Relaxed structures from a DFT study of Au on Zn's site in Zn2SnO4 (P4122)

They can include metastable forms and reference structures, such as a clean host or a free molecule. Learned potentials proposed many of the starting structures, and made any amorphous part.

A periodic cell (AuO64Sn16Zn31, charge +3), relaxed in r2SCAN:
112
Lattice="6.133 6.133 -8.6148 6.133 -6.133 -8.6148 -6.133 6.133 -8.6148" pbc="T T T"
O 4.55 6.06 -21.672
O 4.527 3.184 -21.644
Zn 6.028 4.568 -21.509
O 7.711 3.146 -21.422
Zn 4.461 7.679 -20.553
O 2.924 4.559 -19.487
O 2.92 1.572 -19.359
Sn 7.562 3.042 -19.36
O 6.164 4.522 -19.398
O 6.167 1.568 -19.286
O 9.073 1.578 -19.274
O 2.937 7.708 -19.323
Zn 4.538 4.563 -18.292
O 1.548 2.885 -17.36
O 1.537 0.073 -17.301
Sn 3.066 1.416 -17.329
O 7.738 2.921 -17.281
O 1.585 6.169 -17.295
Sn 3.077 7.555 -17.25
O 1.594 9.05 -17.322
O 7.705 0.054 -17.248
Zn 6.125 1.366 -17.204
Sn 9.2 1.416 -17.232
O 4.62 6.219 -17.223
Zn 0.019 7.487 -17.237
O 4.548 0.057 -17.141
O 10.749 0.086 -17.122
O 4.513 2.919 -17.123
Zn 1.554 4.531 -16.173
Zn 7.622 4.587 -16.169
Zn 1.539 10.712 -16.155
O 3.208 1.508 -15.191
O -0.058 7.694 -15.15
O 3.209 7.689 -15.178
Zn 10.733 -0.125 -15.11
Zn 4.761 -0.045 -15.069
O 6.015 1.574 -15.114
O 9.415 1.564 -15.144
Sn 4.689 3.12 -15.07
O -0.089 4.511 -15.053
Zn 4.715 6.149 -15.069
Zn -1.377 6.168 -15.076
Sn -1.448 9.177 -15.102
O -0.109 10.71 -15.062
O 6.047 -1.576 -15.006
O 3.185 4.573 -14.995
O 6.053 4.6 -15.017
O 1.779 1.804 -14.928
Zn 7.642 1.57 -13.975
Zn 1.563 7.7 -14.027
Au 1.23 1.583 -13.071
O -1.61 3.206 -13.069
O 4.56 -2.939 -13.007
O 4.492 -0.059 -12.979
O 4.474 3.212 -13.011
O -1.589 6.083 -12.994
O 4.582 6.097 -12.977
O 7.695 -2.92 -12.864
Sn 3.072 -1.516 -12.927
Zn 6.106 -1.363 -12.916
Sn 9.159 -1.448 -12.938
O 1.416 -0.348 -12.9
O 7.682 -0.052 -12.887
Sn 3.074 4.781 -12.918
Zn 6.123 4.766 -12.919
Zn -0.045 4.867 -12.881
O 7.696 3.213 -12.843
O 1.428 3.512 -12.759
O 1.564 6.138 -12.842
Zn 4.557 7.704 -11.864
Zn 4.569 1.565 -11.845
Zn -1.547 7.696 -11.849
O 0.271 1.565 -11.236
O 6.19 -4.564 -10.781
Sn 7.561 -3.058 -10.816
O 2.912 -1.58 -10.84
O 6.18 -1.567 -10.841
Zn 7.501 -0.006 -10.771
Sn 7.557 3.061 -10.765
O -3.21 4.553 -10.847
O 2.949 4.628 -10.82
O 6.184 4.565 -10.832
Zn 1.357 6.177 -10.763
Zn 1.362 -0.113 -10.653
O 2.905 1.642 -10.679
O 6.186 1.558 -10.717
O 0.026 4.611 -10.731
Sn 1.462 3.207 -10.629
Zn 4.585 -1.556 -9.723
Zn 4.609 4.572 -9.679
Zn -1.603 4.562 -9.642
Zn 6.128 -4.762 -8.787
O 1.544 0.082 -8.674
O 4.564 0.029 -8.562
Sn 3.09 1.417 -8.63
O 1.514 2.879 -8.64
O 4.634 -3.261 -8.504
O -1.52 2.879 -8.547
O 4.535 2.926 -8.549
Zn 0.037 1.367 -8.428
Zn 1.51 4.574 -7.502
O 3.203 1.563 -6.568
Sn 4.528 -2.924 -6.502
Sn -1.452 3.052 -6.46
O 3.112 -1.499 -6.384
O -0.071 1.56 -6.442
O -2.942 4.525 -6.386
O 3.165 4.524 -6.396
Zn 1.578 1.561 -5.372
Sn 3.033 -1.412 -4.286
O 1.55 -0.051 -4.253
Zn 1.362 -0.01 -2.187

A periodic cell (AuO64Sn16Zn31, charge +3, atomic moments summing to 3.7 μB), relaxed in r2SCAN:
112
Lattice="6.133 6.133 -8.6148 6.133 -6.133 -8.6148 -6.133 6.133 -8.6148" pbc="T T T"
Zn 4.665 6.091 -23.702
O 6.074 4.584 -23.613
O 4.561 3.204 -21.622
O 4.579 6.07 -21.603
Sn 3.064 4.693 -21.527
Zn 6.092 4.671 -21.515
O 7.71 3.205 -21.446
Zn 4.573 7.688 -20.459
O 2.93 4.558 -19.461
Sn 7.567 3.057 -19.373
O 6.193 4.569 -19.441
O 2.931 1.574 -19.329
O 6.191 1.562 -19.323
O 9.067 1.578 -19.306
O 2.926 7.705 -19.299
Zn 4.569 4.579 -18.303
O 1.567 0.07 -17.269
O 7.7 0.055 -17.292
Sn 3.087 1.424 -17.289
O 1.581 2.901 -17.3
O 7.709 2.934 -17.308
O 1.563 6.187 -17.285
O 1.575 9.055 -17.308
O 4.578 0.046 -17.175
O 10.695 0.057 -17.17
Zn 6.139 1.374 -17.233
Sn 9.188 1.435 -17.24
O 4.574 6.189 -17.167
Zn 0.007 7.525 -17.23
Sn 3.065 7.563 -17.228
O 4.56 2.922 -17.143
Zn 1.554 4.572 -16.154
Zn 1.557 10.705 -16.147
O -0.15 1.532 -15.207
O 3.319 1.505 -15.179
O 9.33 1.574 -15.16
O 3.213 7.702 -15.156
Zn 4.778 -0.013 -15.079
O 6.082 1.566 -15.135
Sn -1.507 3.114 -15.093
Sn 4.743 3.101 -15.085
Zn -1.387 6.147 -15.077
Zn 4.755 6.155 -15.082
O -0.054 7.696 -15.14
Sn -1.431 9.201 -15.077
O 3.205 -1.578 -14.972
O 6.072 -1.55 -15.013
O 9.341 -1.566 -14.987
O -0.07 4.549 -15.019
O 3.201 4.531 -14.987
O 6.086 4.603 -15.011
Au 1.529 1.521 -14.021
Zn 7.685 1.556 -13.987
Zn 1.561 7.693 -14.013
O 4.592 -2.944 -13.007
O 4.549 -0.068 -12.975
O -1.585 3.204 -13.024
O 4.535 3.2 -13.015
O -1.546 6.064 -12.983
O 4.598 6.09 -12.99
Sn 3.11 -1.503 -12.902
Zn 6.143 -1.383 -12.917
O 7.699 -0.055 -12.856
Sn 3.1 4.735 -12.923
Zn -0.005 4.772 -12.922
Zn 6.15 4.757 -12.917
O 1.573 6.078 -12.867
O 7.709 -2.919 -12.839
O 1.537 -0.13 -12.784
O 7.7 3.212 -12.841
O 1.503 3.301 -12.821
Zn -1.547 7.688 -11.852
Zn 4.576 1.554 -11.838
O 2.926 4.558 -10.862
Sn 7.574 -3.064 -10.771
O 2.923 -1.57 -10.844
O 6.194 -1.561 -10.825
Zn 7.525 0.002 -10.761
Sn 7.569 3.065 -10.765
O -3.207 4.556 -10.849
O 0.057 4.579 -10.834
O 6.19 4.572 -10.832
Zn 1.389 6.142 -10.771
O 6.2 -4.571 -10.711
Zn 1.386 -0.015 -10.703
O 0.068 1.568 -10.718
O 2.908 1.583 -10.693
O 6.191 1.561 -10.703
Sn 1.429 3.083 -10.712
Zn 4.584 -1.548 -9.69
Zn -1.563 4.565 -9.699
Zn 4.578 4.569 -9.698
Zn 6.111 -4.753 -8.68
O 1.567 0.077 -8.667
O 1.577 2.936 -8.674
O 4.571 0.068 -8.557
Zn -0.005 1.397 -8.614
Sn 3.071 1.454 -8.609
O 4.553 -3.207 -8.533
O -1.573 2.924 -8.537
O 4.564 2.934 -8.532
Zn 1.551 -1.542 -7.545
Zn 1.561 4.585 -7.53
O -0.049 1.577 -6.53
O 3.216 1.582 -6.543
Sn -1.428 3.063 -6.469
O 3.184 -1.536 -6.377
Zn 1.561 1.562 -5.388
Sn 3.059 -1.425 -4.297
O 1.575 -0.048 -4.246
Zn -1.546 1.558 -3.224
Zn 1.393 -0.007 -2.156

A periodic cell (AuO64Sn16Zn31, charge -1), relaxed in r2SCAN:
112
Lattice="6.133 6.133 -8.6148 6.133 -6.133 -8.6148 -6.133 6.133 -8.6148" pbc="T T T"
Zn 4.744 6.154 -23.71
O 4.564 3.199 -21.625
O 4.562 6.056 -21.595
Sn 3.077 4.694 -21.544
Zn 6.155 4.732 -21.521
O 7.734 3.186 -21.445
O 2.942 4.569 -19.478
Sn 7.575 3.043 -19.382
O 6.191 4.537 -19.42
O 9.06 1.545 -19.304
O 2.939 1.578 -19.31
O 6.198 1.55 -19.339
O 2.955 7.727 -19.309
Zn 4.574 4.579 -18.3
O 7.697 0.057 -17.28
O 7.69 2.916 -17.317
O 1.612 2.952 -17.344
O 1.583 6.198 -17.281
O 1.598 9.081 -17.311
O 10.678 0.049 -17.198
O 4.577 0.051 -17.209
Sn 3.081 1.447 -17.222
Zn 6.129 1.368 -17.229
Sn 9.188 1.434 -17.235
O 4.592 2.947 -17.175
O 4.581 6.209 -17.186
Zn 0.019 7.521 -17.229
Sn 3.078 7.579 -17.236
Zn 7.665 4.56 -16.168
Zn 1.564 4.555 -16.137
O -0.173 1.701 -15.441
O 3.354 1.55 -15.219
O 9.328 1.592 -15.17
O 3.217 7.711 -15.167
Zn 4.743 0.027 -15.069
O 6.122 1.576 -15.133
Sn 4.708 3.059 -15.08
O -0.085 4.613 -15.055
Zn 4.747 6.124 -15.085
Zn -1.369 6.172 -15.065
O -0.048 7.716 -15.135
Sn -1.433 9.205 -15.08
O 6.07 -1.556 -15.022
O 9.337 -1.575 -14.997
O 3.221 4.57 -15.003
O 6.074 4.571 -15.024
O -0.07 10.692 -15.024
O 3.212 -1.591 -14.947
Au 1.048 1.038 -14.001
Zn 7.705 1.566 -13.998
Zn 1.571 7.695 -14.006
O -1.59 3.212 -13.064
O 4.61 -2.97 -13.003
O 4.578 3.214 -13.002
O -1.556 6.07 -12.979
O 4.575 6.065 -12.983
Sn 3.155 -1.504 -12.858
Zn 6.177 -1.37 -12.935
O 4.614 -0.087 -12.946
O 7.723 -0.052 -12.868
Sn -3.061 4.702 -12.927
Zn 0.029 4.744 -12.936
Sn 3.066 4.698 -12.925
Zn 6.133 4.745 -12.924
O 1.585 6.113 -12.871
O 7.729 -2.928 -12.844
O 7.719 3.212 -12.835
O 1.553 3.348 -12.783
O 1.697 -0.188 -12.564
Zn -1.507 1.573 -11.892
Zn 4.565 1.561 -11.86
Zn -1.547 7.686 -11.843
Zn 4.567 7.66 -11.846
O -3.191 4.558 -10.864
O 6.211 -4.559 -10.754
Sn 7.594 -3.057 -10.773
O 2.981 -1.667 -10.798
O 6.224 -1.555 -10.826
Zn 7.532 0.018 -10.77
Sn 1.448 3.073 -10.782
Sn 7.582 3.074 -10.765
O 0.055 4.57 -10.799
O 2.951 4.581 -10.832
O 6.211 4.577 -10.822
Zn 1.381 6.116 -10.775
O 0.063 1.572 -10.693
O 2.957 1.605 -10.662
O 6.205 1.576 -10.715
Zn 1.362 -0.034 -10.642
Zn 4.612 -1.529 -9.688
Zn -1.551 4.577 -9.695
Zn 4.581 4.567 -9.707
Zn 6.107 -4.776 -8.748
O 1.583 2.937 -8.695
O -4.552 6.196 -8.704
O 4.473 -3.163 -8.589
O 1.579 0.077 -8.636
O 4.577 0.086 -8.56
Zn 0.003 1.422 -8.612
Sn 3.08 1.462 -8.614
O -1.574 2.939 -8.523
O 4.573 2.937 -8.527
Zn -4.559 4.627 -7.509
Zn 1.555 4.583 -7.54
Sn 4.636 -2.984 -6.536
O -0.056 1.568 -6.519
O 3.21 1.588 -6.543
Sn -1.43 3.071 -6.46
O 3.165 -1.529 -6.388
Zn 1.558 1.555 -5.39
O 1.574 -0.057 -4.261
Zn 1.419 0 -2.169

A periodic cell (AuO64Sn16Zn31, atomic moments summing to 0.9 μB), relaxed in r2SCAN:
112
Lattice="6.133 6.133 -8.6148 6.133 -6.133 -8.6148 -6.133 6.133 -8.6148" pbc="T T T"
Zn 4.708 6.151 -23.738
O 6.093 4.62 -23.614
O 4.585 3.219 -21.622
O 4.625 6.09 -21.62
Sn 3.106 4.719 -21.538
Zn 6.162 4.71 -21.497
O 7.736 3.191 -21.439
O 2.961 4.576 -19.478
Sn 7.574 3.041 -19.375
O 6.202 4.545 -19.414
O 9.055 1.544 -19.311
O 2.939 1.579 -19.318
O 6.194 1.552 -19.334
O 2.95 7.726 -19.305
Zn 4.582 4.571 -18.287
O 1.562 0.065 -17.306
O 7.693 0.053 -17.282
O 1.604 2.945 -17.347
O 7.686 2.916 -17.31
O 1.582 6.199 -17.283
O 1.596 9.073 -17.318
O 4.565 0.05 -17.195
O 10.681 0.06 -17.208
Sn 3.07 1.436 -17.242
Zn 6.125 1.364 -17.228
Sn 9.179 1.434 -17.245
O 4.567 2.926 -17.15
O 4.58 6.198 -17.176
Zn 0.02 7.521 -17.23
Sn 3.081 7.574 -17.233
Zn 1.553 4.562 -16.152
Zn 7.656 4.567 -16.161
O -0.157 1.692 -15.398
O 3.274 1.521 -15.198
O 9.329 1.594 -15.178
O 3.218 7.705 -15.161
Zn 4.735 -0.002 -15.071
O 6.082 1.56 -15.128
Sn 4.687 3.049 -15.072
O -0.086 4.603 -15.052
Zn 4.747 6.12 -15.078
Zn -1.36 6.186 -15.057
O -0.035 7.737 -15.13
Sn -1.407 9.231 -15.078
O 6.075 -1.563 -15.02
O 9.356 -1.557 -14.995
O 3.199 4.542 -14.999
O 6.059 4.555 -15.022
O 3.206 -1.596 -14.947
Au 1.2 1.181 -14.015
Zn 7.69 1.574 -14.006
Zn 1.579 7.685 -13.997
O -1.591 3.208 -13.065
O 4.615 -2.978 -13.006
O 4.551 3.192 -13.004
O -1.559 6.072 -12.979
O 4.56 6.051 -12.983
O 7.749 -2.909 -12.853
Sn 3.165 -1.518 -12.855
Zn 6.193 -1.362 -12.939
O 4.608 -0.091 -12.95
O 7.746 -0.039 -12.872
Zn 0.007 4.733 -12.932
Sn 3.055 4.679 -12.929
Zn 6.129 4.747 -12.926
O 1.569 6.078 -12.877
O 7.712 3.215 -12.843
O 1.532 3.274 -12.799
O 1.702 -0.161 -12.615
Zn -1.531 1.586 -11.865
Zn 4.568 1.547 -11.847
Zn -1.545 7.688 -11.85
Zn 4.571 7.651 -11.85
O -3.196 4.561 -10.864
O 6.215 -4.553 -10.76
Sn 7.6 -3.049 -10.788
O 2.973 -1.65 -10.8
O 6.227 -1.551 -10.831
Zn 7.533 0.019 -10.77
Sn 1.439 3.066 -10.762
Sn 7.577 3.075 -10.773
O 0.053 4.561 -10.81
O 2.934 4.562 -10.849
O 6.203 4.576 -10.829
Zn 1.371 6.114 -10.778
O 0.066 1.558 -10.703
O 2.949 1.597 -10.658
O 6.204 1.574 -10.716
Zn 1.387 -0.036 -10.647
Zn 4.618 -1.521 -9.688
Zn -1.555 4.575 -9.697
Zn 4.576 4.569 -9.716
Zn 6.098 -4.751 -8.751
O 1.584 2.935 -8.687
O 4.483 -3.169 -8.587
O 1.583 0.077 -8.634
O 4.581 0.089 -8.551
Zn 0.005 1.401 -8.606
Sn 3.086 1.463 -8.601
O -1.57 2.934 -8.528
O 4.579 2.952 -8.521
Zn -4.553 4.595 -7.537
Zn 1.558 4.581 -7.534
Sn 4.621 -2.974 -6.537
O -0.051 1.559 -6.516
O 3.229 1.608 -6.535
Sn -1.422 3.06 -6.465
O 3.16 -1.522 -6.388
Zn 1.568 1.566 -5.391
Sn 3.065 -1.426 -4.312
O 1.568 -0.052 -4.264
Zn 1.405 0.001 -2.174

A periodic cell (AuO64Sn16Zn31, charge +2, atomic moments summing to 2.8 μB), relaxed in r2SCAN:
112
Lattice="6.133 6.133 -8.6148 6.133 -6.133 -8.6148 -6.133 6.133 -8.6148" pbc="T T T"
Zn 4.667 6.091 -23.7
O 6.074 4.584 -23.617
O 4.558 3.205 -21.622
O 4.578 6.07 -21.6
Sn 3.064 4.7 -21.529
Zn 6.091 4.674 -21.516
O 7.713 3.204 -21.445
Zn 4.57 7.686 -20.455
O 2.93 4.556 -19.462
Sn 7.564 3.058 -19.375
O 6.193 4.567 -19.437
O 2.931 1.577 -19.328
O 6.191 1.563 -19.325
O 9.065 1.578 -19.303
O 2.926 7.712 -19.298
Zn 4.567 4.586 -18.302
O 1.569 0.075 -17.262
O 7.701 0.054 -17.288
Sn 3.09 1.427 -17.289
O 1.583 2.902 -17.296
O 7.709 2.931 -17.309
O 1.569 6.187 -17.281
O 1.577 9.059 -17.31
O 4.576 0.047 -17.181
O 10.696 0.059 -17.173
Zn 6.138 1.368 -17.232
Sn 9.189 1.433 -17.238
O 4.569 6.194 -17.173
Zn 0.004 7.504 -17.23
Sn 3.064 7.567 -17.23
O 4.558 2.927 -17.143
Zn 1.556 4.577 -16.154
Zn 1.557 10.702 -16.151
O -0.152 1.533 -15.202
O 3.324 1.506 -15.18
O 9.33 1.577 -15.16
O 3.213 7.71 -15.157
Zn 4.784 -0.013 -15.078
O 6.084 1.568 -15.131
Sn -1.509 3.116 -15.091
Sn 4.747 3.103 -15.083
Zn -1.38 6.149 -15.082
Zn 4.766 6.155 -15.083
O -0.054 7.7 -15.131
Sn -1.427 9.198 -15.08
O 3.204 -1.577 -14.973
O 6.072 -1.552 -15.02
O 9.343 -1.569 -14.989
O -0.07 4.548 -15.021
O 3.201 4.529 -14.986
O 6.09 4.598 -15.016
Au 1.534 1.518 -14.024
Zn 7.688 1.561 -13.981
Zn 1.563 7.694 -14.015
O 4.589 -2.946 -13.01
O 4.544 -0.067 -12.972
O -1.582 3.201 -13.023
O 4.529 3.199 -13.016
O -1.548 6.059 -12.975
O 4.591 6.091 -12.983
Sn 3.112 -1.504 -12.903
Zn 6.144 -1.371 -12.916
O 7.704 -0.053 -12.862
Sn 3.101 4.737 -12.921
Zn -0.006 4.776 -12.92
Zn 6.145 4.766 -12.917
O 1.573 6.079 -12.87
O 7.712 -2.917 -12.837
O 1.539 -0.132 -12.783
O 7.703 3.214 -12.837
O 1.497 3.309 -12.824
Zn -1.547 7.688 -11.854
Zn 4.578 1.556 -11.837
O 2.925 4.554 -10.861
Sn 7.571 -3.062 -10.768
O 2.923 -1.575 -10.845
O 6.194 -1.567 -10.82
Zn 7.511 0.005 -10.762
Sn 7.561 3.063 -10.762
O -3.21 4.558 -10.85
O 0.056 4.575 -10.828
O 6.192 4.572 -10.827
Zn 1.381 6.139 -10.771
O 6.202 -4.571 -10.713
Zn 1.381 -0.016 -10.704
O 0.072 1.568 -10.728
O 2.907 1.584 -10.695
O 6.189 1.565 -10.712
Sn 1.428 3.08 -10.714
Zn 4.583 -1.548 -9.69
Zn -1.569 4.56 -9.698
Zn 4.58 4.567 -9.7
Zn 6.113 -4.755 -8.68
O 1.568 0.074 -8.671
O 1.582 2.932 -8.674
O 4.563 0.06 -8.561
Zn -0.007 1.388 -8.614
Sn 3.076 1.444 -8.61
O 4.553 -3.209 -8.532
O -1.574 2.928 -8.535
O 4.559 2.935 -8.532
Zn 1.555 -1.542 -7.548
Zn 1.561 4.582 -7.53
O -0.045 1.579 -6.523
O 3.215 1.582 -6.542
Sn -1.424 3.063 -6.471
O 3.181 -1.542 -6.376
Zn 1.563 1.565 -5.387
Sn 3.061 -1.431 -4.299
O 1.578 -0.047 -4.251
Zn -1.548 1.56 -3.224
Zn 1.388 -0.01 -2.156

A periodic cell (AuO64Sn16Zn31, charge +1, atomic moments summing to 1.8 μB), relaxed in r2SCAN:
112
Lattice="6.133 6.133 -8.6148 6.133 -6.133 -8.6148 -6.133 6.133 -8.6148" pbc="T T T"
Zn 4.682 6.085 -23.753
O 6.099 4.588 -23.631
O 4.584 3.194 -21.639
Sn 3.098 4.693 -21.552
O 4.625 6.063 -21.64
O 7.726 3.193 -21.456
Zn 6.129 4.665 -21.527
O 2.96 4.551 -19.491
O 2.949 1.562 -19.355
Sn 7.575 3.031 -19.387
O 6.21 4.546 -19.446
O 6.198 1.544 -19.343
O 9.07 1.554 -19.326
O 2.951 7.696 -19.314
Zn 4.585 4.562 -18.308
O 1.599 2.902 -17.352
Sn 3.089 1.413 -17.303
Sn 9.193 1.412 -17.262
O 7.712 2.908 -17.325
O 1.585 6.175 -17.299
O 1.6 9.049 -17.332
O 4.576 0.037 -17.201
O 10.695 0.04 -17.215
Zn 6.139 1.353 -17.24
O 4.568 2.909 -17.16
O 4.582 6.174 -17.185
Zn 0.021 7.498 -17.25
Sn 3.085 7.551 -17.239
Zn 1.575 4.545 -16.178
Zn 7.677 4.558 -16.171
O -0.133 1.562 -15.343
O 3.275 1.504 -15.223
O 9.342 1.565 -15.188
O 3.221 7.693 -15.168
Zn 4.761 -0.03 -15.097
O 6.077 1.546 -15.142
Sn 4.714 3.061 -15.088
O -0.058 4.54 -15.062
Zn -1.344 6.14 -15.084
Zn 4.758 6.117 -15.087
O -0.031 7.699 -15.147
Sn -1.403 9.192 -15.096
O 3.216 -1.598 -14.973
O 3.206 4.52 -15.005
O 6.08 4.554 -15.035
Au 1.417 1.309 -14.089
Zn 7.694 1.555 -14.012
Zn 1.578 7.671 -14.013
O -1.571 3.174 -13.063
O 4.605 -2.984 -13.023
Zn 6.179 -1.377 -12.952
O 4.576 -0.1 -12.978
O 4.553 3.174 -13.025
O -1.538 6.039 -13.001
O 4.576 6.042 -12.996
O 7.742 -2.924 -12.868
Sn 3.146 -1.535 -12.898
O 7.739 -0.062 -12.888
O 7.724 3.194 -12.858
Zn 0.018 4.717 -12.937
Sn 3.073 4.678 -12.927
Zn 6.144 4.73 -12.938
O 1.577 6.069 -12.883
O 1.55 3.28 -12.791
O 1.634 -0.136 -12.707
Zn -1.532 1.546 -11.864
Zn 4.578 1.535 -11.857
Zn 4.587 7.644 -11.866
Zn -1.53 7.659 -11.882
O -3.192 4.539 -10.875
O 6.219 -4.579 -10.763
Sn 7.598 -3.073 -10.807
O 2.952 -1.615 -10.84
O 6.218 -1.579 -10.85
Zn 7.534 -0.01 -10.782
Sn 7.582 3.048 -10.788
Sn 1.443 3.062 -10.76
O 0.057 4.553 -10.816
O 2.944 4.552 -10.85
O 6.212 4.552 -10.844
Zn 1.378 6.106 -10.786
Zn 1.397 -0.037 -10.68
O 0.078 1.542 -10.719
O 6.208 1.548 -10.735
O 2.94 1.562 -10.681
Zn 4.615 -1.558 -9.704
Zn 4.589 4.55 -9.728
Zn -1.555 4.552 -9.707
Zn 6.115 -4.783 -8.753
O 1.587 0.054 -8.662
O 1.593 2.909 -8.698
O -4.554 6.181 -8.702
O 1.568 6.172 -8.676
O 4.542 -3.216 -8.574
O 4.586 0.05 -8.571
Zn 0.006 1.371 -8.617
Sn 3.094 1.435 -8.612
O -1.564 2.913 -8.544
O 4.585 2.925 -8.542
Zn -4.548 4.567 -7.558
Zn 1.564 4.554 -7.552
Sn 4.639 -3.023 -6.519
O -0.041 1.545 -6.529
O 3.235 1.573 -6.548
Sn -1.413 3.039 -6.484
O 3.184 -1.561 -6.402
O 3.227 4.549 -6.396
O -0.053 4.554 -6.419
Zn 1.574 1.548 -5.4
Sn 3.079 -1.449 -4.325
O 1.583 -0.074 -4.278
Zn 1.405 -0.022 -2.195

A periodic cell (AuO64Sn16Zn31, atomic moments summing to 0.9 μB), relaxed in r2SCAN:
112
Lattice="6.133 6.133 -8.6148 6.133 -6.133 -8.6148 -6.133 6.133 -8.6148" pbc="T T T"
Zn 4.662 6.081 -23.697
O 4.538 3.188 -21.629
O 4.542 6.051 -21.584
Zn 6.082 4.683 -21.533
O 7.716 3.178 -21.444
Zn 4.581 7.682 -20.469
O 2.919 4.549 -19.456
Sn 7.564 3.061 -19.377
O 6.186 4.556 -19.431
O 2.935 1.578 -19.304
O 6.19 1.567 -19.329
O 9.069 1.586 -19.299
O 2.924 7.71 -19.297
Zn 4.572 4.584 -18.308
O 1.591 0.069 -17.266
O 7.704 0.059 -17.284
O 1.596 2.909 -17.287
O 7.716 2.941 -17.315
O 1.57 6.189 -17.276
O 1.577 9.056 -17.311
O 4.596 0.051 -17.202
O 10.685 0.056 -17.186
Sn 3.111 1.434 -17.246
Zn 6.148 1.377 -17.23
Sn 9.193 1.439 -17.235
O 4.59 2.948 -17.164
O 4.572 6.201 -17.183
Sn 3.069 7.568 -17.227
Zn 1.567 4.569 -16.136
O -0.228 1.499 -15.18
O 3.416 1.543 -15.213
O 9.299 1.587 -15.168
O 3.211 7.711 -15.16
Zn 4.81 0.012 -15.076
O 6.138 1.589 -15.135
Sn -1.49 3.084 -15.074
Sn 4.758 3.095 -15.084
Zn -1.382 6.127 -15.085
Zn 4.757 6.15 -15.083
O -0.063 7.686 -15.135
Sn -1.444 9.178 -15.087
O 3.208 -1.587 -14.985
O 6.076 -1.564 -15.016
O 9.32 -1.595 -14.984
O -0.074 4.547 -15.035
O 3.226 4.56 -14.994
O 6.101 4.607 -15.021
O -0.08 10.684 -15.028
Au 1.545 1.483 -14.079
Zn 7.704 1.559 -13.969
Zn 1.559 7.697 -14.011
O 4.573 -2.941 -13.01
O 4.549 -0.068 -12.963
O -1.598 3.2 -13.009
O 4.568 3.224 -13.01
O -1.562 6.071 -12.979
O 4.589 6.094 -12.978
Sn 3.082 -1.478 -12.921
Sn 9.177 -1.452 -12.909
Zn 6.126 -1.379 -12.91
O 7.69 -0.068 -12.855
Sn -3.066 4.702 -12.909
Sn 3.085 4.733 -12.916
Zn 0.011 4.786 -12.922
Zn 6.14 4.767 -12.913
O 1.587 6.121 -12.862
O 7.698 -2.938 -12.822
O 1.503 -0.196 -12.804
O 7.707 3.216 -12.829
O 1.545 3.382 -12.786
Zn 4.566 1.573 -11.858
Zn -1.553 7.683 -11.844
O 2.927 -1.584 -10.852
O 6.192 -1.573 -10.811
Zn 1.356 -0.003 -10.75
Zn 7.504 0 -10.76
Sn 1.434 3.099 -10.764
Sn 7.562 3.067 -10.764
O -3.208 4.558 -10.844
O 0.055 4.593 -10.798
O 2.947 4.585 -10.834
O 6.201 4.576 -10.813
Zn 1.382 6.144 -10.77
O 6.197 -4.572 -10.697
Sn 7.567 -3.071 -10.746
O 0.063 1.584 -10.723
O 2.913 1.588 -10.703
O 6.186 1.567 -10.714
Zn 4.569 -1.559 -9.694
Zn -1.558 4.57 -9.697
Zn 4.579 4.574 -9.695
O 1.565 0.073 -8.681
O 1.579 2.936 -8.699
Zn 6.129 -4.776 -8.624
O 4.557 0.058 -8.57
Zn -0.004 1.395 -8.623
Sn 3.067 1.443 -8.631
Zn 6.131 1.367 -8.615
O 4.546 -3.2 -8.53
O -1.577 2.929 -8.535
O 4.553 2.925 -8.537
Zn 1.566 -1.54 -7.554
Zn -4.576 4.58 -7.524
Zn 1.55 4.58 -7.544
O 3.198 1.568 -6.555
O -0.052 1.576 -6.523
Sn -1.431 3.067 -6.472
O 3.189 -1.554 -6.372
Zn 1.557 1.555 -5.385
O 1.575 -0.051 -4.241
Zn -1.551 1.561 -3.217
Zn 1.392 -0.002 -2.139
